Relaxed surfaces of MnO2 (I4/m)

Miller indices refer to the conventional cell with roughly a = 9.8 Å, c = 2.9 Å. A slab's termination, or an adsorbate's site, needn't be the most stable one. Unless it was free, the lattice is the bulk crystal's, which may come from another functional.

A (121) slab (20 Mn and 40 O atoms), relaxed in r2SCAN+U:
60
Lattice="7.0182 0 0 0.8758 8.0548 0 0 0 25.8637" pbc="T T F"
O 4.196 0.261 7.212
O 4.252 5.668 7.228
O 3.936 2.96 7.334
O 6.82 0.758 7.817
Mn 5.14 1.656 7.773
Mn 3.97 7.201 8.106
Mn 3.416 4.395 8.237
O 6.424 3.067 8.342
Mn 0.852 1.879 8.665
O 2.285 0.691 9.004
O 1.991 3.41 9.13
O 2.762 6.039 9.091
O 4.793 1.669 9.557
O 4.951 7.115 9.648
O 4.492 4.402 9.693
Mn 5.834 3.155 10.11
O 0.34 2.048 10.423
Mn 3.451 0.681 10.465
Mn 3.818 5.911 10.623
O 6.995 4.528 10.685
Mn 1.539 3.456 10.94
O 2.866 2.194 11.396
O 2.562 4.892 11.546
O 3.279 7.514 11.479
O 5.338 3.171 11.926
O 4.597 0.539 11.995
O 5.038 5.868 12.071
Mn 6.395 4.625 12.491
O 0.915 3.534 12.769
Mn 4.062 2.145 12.856
Mn 4.416 7.372 13.007
O 7.563 5.984 13.094
Mn 2.083 4.892 13.373
O 3.44 3.65 13.793
O 3.005 0.924 13.869
O 3.14 6.346 13.938
O 5.916 4.626 14.317
O 5.199 2.003 14.385
O 5.612 7.323 14.468
Mn 6.939 6.061 14.924
Mn 4.66 3.606 15.241
O 1.483 4.989 15.179
Mn 4.151 0.782 15.399
O 1.12 7.469 15.44
Mn 2.644 6.362 15.754
O 3.527 2.403 16.216
O 3.986 5.116 16.171
O 3.685 7.849 16.307
O 6.487 6.108 16.734
O 5.716 3.479 16.773
O 5.317 0.772 16.86
Mn 7.626 7.639 17.198
O 2.054 6.45 17.522
Mn 5.062 5.122 17.627
Mn 4.508 2.317 17.758
O 0.782 0.705 18.047
Mn 3.337 7.862 18.091
O 4.542 6.557 18.53
O 4.226 3.849 18.635
O 3.406 1.202 18.652

A (510) slab (24 Mn and 48 O atoms, net moment 1.7 μB), relaxed in r2SCAN+U:
72
Lattice="2.8628 0 0 1.4314 24.7728 0 0 0 26.2412" pbc="T T F"
O 1.431 8.37 7.064
O 1.431 24.735 7.289
O 2.863 3.705 7.455
O 2.863 6.148 7.634
Mn 1.431 4.95 7.723
Mn 2.863 8.017 8.136
Mn 2.863 24.722 8.409
O 1.431 1.745 8.776
O 2.863 9.711 9.017
O 1.431 17.789 9.005
Mn 2.863 2.898 9.194
O 2.863 13.182 9.347
O 1.431 7.696 9.435
O 1.431 4.112 9.49
O 2.863 15.578 9.62
O 1.431 24.232 9.594
Mn 1.431 14.389 9.662
Mn 2.863 17.479 10.09
Mn 1.431 9.372 10.224
O 1.431 11.267 10.75
O 2.863 19.193 10.929
O 2.863 2.381 10.987
Mn 2.863 12.378 11.129
O 2.863 22.588 11.224
O 1.431 13.689 11.341
O 2.863 9.024 11.396
O 1.431 17.186 11.388
Mn 1.431 23.823 11.415
O 1.431 0.229 11.766
Mn 1.431 18.899 12.135
Mn 1.431 2.049 12.17
O 1.431 20.719 12.669
O 1.431 3.845 12.839
O 2.863 11.984 12.918
O 1.431 7.362 13.034
Mn 2.863 21.894 13.008
Mn 2.863 8.596 13.233
O 1.431 23.128 13.207
O 2.863 18.506 13.323
O 2.863 1.872 13.402
O 1.431 9.77 13.573
Mn 2.863 3.668 14.071
Mn 1.431 11.591 14.107
O 2.863 5.488 14.475
Mn 1.431 6.667 14.826
O 2.863 21.466 14.846
O 1.431 13.303 14.853
O 1.431 16.801 14.901
O 2.863 7.901 15.017
Mn 2.863 18.112 15.112
O 1.431 3.336 15.254
O 2.863 11.297 15.312
O 1.431 19.222 15.491
Mn 1.431 21.118 16.017
Mn 2.863 13.01 16.151
O 1.431 6.258 16.647
O 2.863 14.912 16.621
Mn 1.431 16.101 16.579
O 2.863 1.605 16.751
O 1.431 22.794 16.806
O 2.863 17.308 16.894
Mn 1.431 2.819 17.047
O 1.431 12.701 17.236
O 2.863 20.779 17.224
O 2.863 3.972 17.465
Mn 2.863 5.767 17.832
Mn 2.863 22.472 18.105
Mn 2.863 0.767 18.519
O 2.863 24.342 18.608
O 1.431 2.012 18.786
O 1.431 5.755 18.952
O 1.431 22.119 19.177

A (150) slab (24 Mn and 48 O atoms, net moment 2 μB), relaxed in r2SCAN+U with the first 28 atoms held:
72
Lattice="2.8628 0 0 1.4314 24.7728 0 0 0 27.4271" pbc="T T F"
O 1.431 16.338 11.479
Mn 1.431 18.247 11.451
O 2.863 8.434 12.137
Mn 2.863 6.525 12.165
O 2.863 4.668 12.483
Mn 1.431 3.454 12.616
O 1.431 13.011 12.62
O 2.863 18.381 12.665
O 2.863 2.234 12.901
Mn 2.863 11.791 12.905
O 2.863 21.637 12.857
O 1.431 10.577 13.038
O 1.431 6.81 13.385
Mn 1.431 8.719 13.356
O 1.431 23.679 14.042
Mn 1.431 21.77 14.071
O 1.431 19.913 14.389
O 1.431 3.483 14.526
Mn 2.863 18.699 14.522
O 2.863 8.853 14.57
Mn 2.863 2.263 14.811
O 2.863 12.109 14.762
O 1.431 17.479 14.807
O 1.431 1.049 14.944
O 2.863 22.055 15.29
Mn 2.863 23.964 15.262
O 1.431 14.151 15.948
Mn 1.431 12.242 15.976
O 2.863 0.802 7.029
Mn 1.431 0.907 8.164
O 1.431 2.788 8.293
O 2.863 23.732 8.375
O 2.863 7.153 8.725
Mn 1.431 22.66 8.887
O 1.431 16.026 9.022
O 2.863 21.406 9.09
O 2.863 4.845 9.202
Mn 1.431 6.111 9.153
O 2.863 1.098 9.467
Mn 2.863 2.995 9.533
Mn 2.863 16.113 10.144
O 2.863 18.024 10.235
O 2.863 14.166 10.295
Mn 1.431 13.062 10.741
O 1.431 3.124 10.766
O 1.431 22.61 10.773
O 1.431 6.425 10.956
O 2.863 11.808 10.962
Mn 2.863 21.344 11.01
O 1.431 20.156 11.121
O 1.431 10.333 16.306
Mn 2.863 9.145 16.417
O 2.863 18.681 16.465
O 1.431 24.064 16.472
O 2.863 2.592 16.662
O 1.431 7.879 16.654
Mn 1.431 17.427 16.686
O 2.863 16.323 17.132
O 2.863 12.466 17.192
Mn 2.863 14.376 17.283
Mn 1.431 2.722 17.894
O 1.431 4.619 17.96
O 1.431 0.872 18.225
O 2.863 9.084 18.337
Mn 1.431 24.378 18.274
O 1.431 14.464 18.405
Mn 1.431 7.83 18.54
O 2.863 23.336 18.702
O 2.863 2.929 19.134
O 2.863 6.757 19.052
Mn 2.863 4.81 19.263
O 1.431 4.915 20.398

A (411) slab (24 Mn and 48 O atoms, net moment 4 μB), relaxed in r2SCAN+U:
72
Lattice="8.1023 0 0 -3.7931 9.1674 0 0 0 25.8327" pbc="T T F"
O -0.206 8.293 7.264
O -1.847 6.392 7.667
O 6.455 3.674 7.87
O 3.742 5.879 8.122
Mn 5.313 5.031 8.179
Mn -1.675 8.061 8.333
Mn 1.092 8.151 8.478
O 7.322 1.187 8.695
O 4.318 3.388 8.727
Mn 5.902 2.219 8.795
O 1.995 0.732 8.905
O 4.744 0.792 9.071
O -3.302 8.015 9.335
O -0.536 7.899 9.717
Mn 3.765 6.522 9.853
O 2.233 7.56 9.854
Mn 0.414 0.631 9.981
O 5.297 5.354 9.962
Mn 3.301 0.54 10.29
O 5.905 2.763 10.505
Mn 4.298 3.78 10.531
O 2.847 4.97 10.504
O 0.466 2.391 10.772
O 3.218 2.311 10.9
O 7.134 0.444 11.273
O 1.772 0.367 11.372
O 4.487 0.032 11.675
O 3.736 6.957 11.736
Mn 2.255 8.125 11.674
Mn 7.063 2.206 11.907
Mn 1.797 2.115 12.107
O 4.376 4.334 12.336
O 1.335 6.57 12.307
Mn 2.828 5.394 12.356
O -1.032 3.994 12.598
O 1.724 3.901 12.735
O 5.62 2.052 13.097
O 0.273 1.959 13.235
Mn 4.516 0.559 13.477
O 2.968 1.619 13.496
O 2.215 8.55 13.526
Mn 5.547 3.838 13.726
Mn 0.28 3.747 13.925
O -0.186 8.163 14.096
O 2.856 5.921 14.158
Mn 1.296 6.995 14.159
O 5.572 5.586 14.461
O 0.209 5.51 14.56
O 4.126 3.642 14.933
O -1.224 3.562 15.061
O 4.497 0.983 15.329
Mn 3.046 2.173 15.302
O 1.439 3.19 15.328
Mn 4.043 5.413 15.543
O 2.047 0.599 15.87
Mn -1.173 5.322 15.852
O 1.318 7.56 15.979
Mn -0.215 8.598 15.979
O 4.087 7.221 16.116
O -1.25 7.106 16.498
O 2.6 5.161 16.761
O 5.349 5.221 16.927
Mn 1.441 3.734 17.038
O 3.026 2.565 17.105
O 0.022 4.766 17.138
Mn 2.459 6.969 17.355
Mn -2.876 7.059 17.499
O 3.601 0.074 17.711
Mn 2.03 0.922 17.654
O 0.889 2.279 17.963
O -2.705 8.728 18.166
O 3.756 6.827 18.568
